Relaxed point defects in Fe5Co3 (Im-3m)

Each is one defect in a periodic cell, named by the atoms that it adds and removes. Nearby atoms may have rearranged, and its site needn't be the most stable one. Unless it was free, the lattice is the bulk crystal's, which may come from another functional.

Cu in place of one Fe atom (Co24CuFe39, net moment 152.2 μB), relaxed in r2SCAN:
64
Lattice="5.6723 5.6723 -5.6723 5.6723 5.6723 5.6723 5.6723 -5.6723 5.6723" pbc="T T T"
Fe 4.246 4.246 -4.246
Co 5.672 5.672 -2.851
Fe 2.836 2.836 -2.836
Co 5.672 2.836 -2.836
Fe 1.427 1.427 -1.427
Fe 4.256 1.417 -1.417
Fe 7.089 1.417 -1.417
Fe 4.255 4.255 -1.416
Fe 7.09 4.255 -1.416
Fe 7.09 7.09 -1.416
Cu 0 0 0
Co 2.821 0 0
Fe 5.672 0 0
Co 8.523 0 0
Co 2.836 2.836 0
Co 5.672 2.836 0
Co 8.509 2.836 0
Fe 5.672 5.672 0
Co 8.508 5.672 0
Co 8.509 8.509 0
Fe 1.427 -1.427 1.427
Fe 4.256 -1.417 1.417
Fe 7.089 -1.417 1.417
Fe 1.427 1.427 1.427
Fe 4.256 1.417 1.417
Fe 7.089 1.417 1.417
Fe 9.918 1.427 1.427
Fe 4.255 4.255 1.416
Fe 7.09 4.255 1.416
Fe 9.927 4.256 1.417
Fe 7.09 7.09 1.416
Fe 9.927 7.089 1.417
Fe 2.836 -2.836 2.836
Co 5.672 -2.836 2.836
Co 2.836 0 2.836
Co 5.672 0 2.836
Co 8.509 0 2.836
Fe 2.836 2.836 2.836
Co 5.672 2.836 2.836
Fe 8.508 2.836 2.836
Co 11.345 2.836 2.836
Co 8.508 5.672 2.836
Co 11.345 5.672 2.836
Co 5.672 5.672 2.851
Fe 4.246 -4.246 4.246
Fe 4.246 4.246 4.246
Fe 7.099 4.246 4.246
Fe 4.255 -1.416 4.255
Fe 7.09 -1.416 4.255
Fe 4.255 1.416 4.255
Fe 7.09 1.416 4.255
Fe 9.927 1.417 4.256
Fe 9.928 4.255 4.255
Fe 12.761 4.255 4.255
Co 5.672 -2.851 5.672
Fe 5.672 0 5.672
Co 8.508 0 5.672
Co 8.508 2.836 5.672
Co 11.345 2.836 5.672
Co 5.672 2.851 5.672
Fe 7.09 -1.416 7.09
Fe 7.09 1.416 7.09
Fe 9.927 1.417 7.089
Co 8.509 0 8.509

Cu in place of one Co atom (Co23CuFe40, net moment 152.2 μB), relaxed in r2SCAN:
64
Lattice="5.6723 5.6723 -5.6723 5.6723 5.6723 5.6723 5.6723 -5.6723 5.6723" pbc="T T T"
Fe 4.258 4.255 -4.253
Fe 2.84 2.838 -2.835
Co 5.676 2.838 -2.835
Fe 1.422 1.42 -1.418
Fe 4.259 1.422 -1.417
Fe 7.094 1.422 -1.417
Fe 4.258 4.255 -1.417
Fe 7.094 4.255 -1.417
Fe 7.103 7.08 -1.404
Co 2.84 0.002 0.001
Fe 5.676 0.006 0.005
Co 8.512 0.002 0.001
Co 2.84 2.838 0
Co 5.676 2.838 0.002
Co 8.512 2.838 0
Co 11.348 2.838 0.013
Fe 5.676 5.671 0.005
Co 8.512 5.674 0.001
Co 8.513 8.511 0.003
Fe 1.422 -1.418 1.42
Fe 4.259 -1.416 1.421
Fe 7.094 -1.416 1.421
Fe 1.43 1.407 1.407
Fe 4.257 1.422 1.421
Fe 7.095 1.422 1.421
Fe 9.922 1.408 1.407
Fe 4.257 4.255 1.421
Fe 7.095 4.255 1.421
Fe 9.922 4.269 1.407
Fe 7.094 7.093 1.421
Fe 9.931 7.094 1.42
Fe 2.84 -2.834 2.837
Co 5.676 -2.834 2.838
Co 2.84 0.001 2.838
Co 5.676 0.003 2.838
Co 8.512 0.001 2.838
Co 11.348 0.013 2.837
Co 5.676 2.838 2.838
Fe 8.529 2.838 2.837
Cu 11.348 2.838 2.838
Fe 14.169 2.838 2.837
Co 5.676 5.673 2.838
Co 8.512 5.675 2.838
Co 11.348 5.664 2.837
Fe 4.259 -4.252 4.254
Fe 4.258 -1.416 4.254
Fe 7.094 -1.416 4.254
Fe 4.257 1.422 4.254
Fe 7.095 1.422 4.254
Fe 9.922 1.407 4.268
Fe 4.258 4.255 4.254
Fe 7.095 4.255 4.254
Fe 9.922 4.27 4.269
Fe 12.775 4.27 4.269
Fe 5.676 0.005 5.67
Co 8.512 0.002 5.674
Co 5.676 2.838 5.673
Co 8.512 2.838 5.675
Co 11.348 2.838 5.663
Fe 5.676 5.671 5.67
Fe 7.103 -1.403 7.079
Fe 7.094 1.422 7.092
Fe 9.931 1.42 7.093
Co 8.513 0.003 8.51
